Relaxed surfaces of MgCa4S5 (I4/mmm)

Miller indices refer to the conventional cell with roughly a = 4.0 Å, c = 27.9 Å. A slab's termination, or an adsorbate's site, needn't be the most stable one. Unless it was free, the lattice is the bulk crystal's, which may come from another functional.

A (110) slab (16 Ca, 4 Mg and 20 S atoms), relaxed in r2SCAN:
40
Lattice="5.6269 0 0 -2.8135 13.9629 0 0 0 23.4604" pbc="T T F"
S 2.813 5.564 7.421
S 0 8.399 7.421
S 0 2.595 7.465
Ca 0 5.533 7.526
Ca 2.813 8.43 7.526
S 2.813 11.368 7.465
Ca 2.813 2.71 7.566
Ca 0 11.253 7.566
S 2.813 0 7.782
Mg 0 0 7.934
Mg 2.813 0 10.331
Ca 0 2.746 10.313
S 2.813 2.709 10.339
S 0 5.576 10.309
Ca 2.813 5.551 10.285
Ca 0 8.411 10.285
S 2.813 8.387 10.309
Ca 2.813 11.217 10.313
S 0 11.254 10.339
S 0 0 10.459
S 2.813 0 13.002
Mg 0 0 13.129
S 0 2.709 13.122
Ca 2.813 2.746 13.147
Ca 0 11.217 13.147
S 2.813 11.254 13.122
Ca 0 5.551 13.175
S 2.813 5.576 13.152
S 0 8.387 13.152
Ca 2.813 8.411 13.175
Mg 2.813 0 15.526
S 0 0 15.678
Ca 0 2.71 15.895
Ca 2.813 5.533 15.934
Ca 0 8.43 15.934
Ca 2.813 11.253 15.895
S 2.813 2.595 15.995
S 0 5.564 16.039
S 2.813 8.399 16.039
S 0 11.368 15.995

A (001) slab (4 Ca, 1 Mg and 5 S atoms), relaxed in r2SCAN with the first 2 atoms held:
10
Lattice="3.9788 0 0 0 3.9788 0 0 0 26.1563" pbc="T T F"
Ca 0 0 12.937
S 1.989 1.989 12.875
Ca 0 0 7.569
S 1.989 1.989 7.554
S 0 0 10.23
Mg 1.989 1.989 10.197
S 0 0 15.777
Ca 1.989 1.989 15.781
Ca 0 0 18.568
S 1.989 1.989 18.658

A (112) slab (16 Ca, 4 Mg and 20 S atoms), relaxed in r2SCAN:
40
Lattice="5.6269 0 0 0 14.2435 0 0 0 25.4923" pbc="T T F"
S 0 8.503 7.324
Ca 2.813 8.663 7.483
Ca 0 11.142 8.115
S 2.813 11.329 8.051
S 0 13.699 8.929
S 2.813 2.009 9.135
Mg 2.813 13.689 9.076
Ca 0 2.107 9.263
S 0 4.836 9.709
Ca 2.813 4.762 9.803
Ca 0 7.64 10.016
S 2.813 7.627 10.059
S 0 10.47 10.799
Ca 2.813 10.453 10.789
Mg 0 13.128 11.398
S 2.813 13.111 11.52
S 0 1.551 11.983
Ca 2.813 1.587 11.981
Ca 0 4.334 12.514
S 2.813 4.347 12.549
S 0 7.118 12.943
Ca 2.813 7.13 12.978
Ca 0 9.878 13.512
S 2.813 9.914 13.509
S 0 12.597 13.973
Mg 2.813 12.581 14.094
Ca 0 1.012 14.704
S 2.813 0.995 14.693
S 0 3.838 15.433
Ca 2.813 3.825 15.477
Ca 0 6.703 15.689
S 2.813 6.629 15.783
Ca 2.813 9.358 16.229
S 0 9.456 16.357
Mg 0 12.02 16.416
S 2.813 12.01 16.563
S 0 0.136 17.441
Ca 2.813 0.323 17.378
Ca 0 2.801 18.01
S 2.813 2.962 18.168
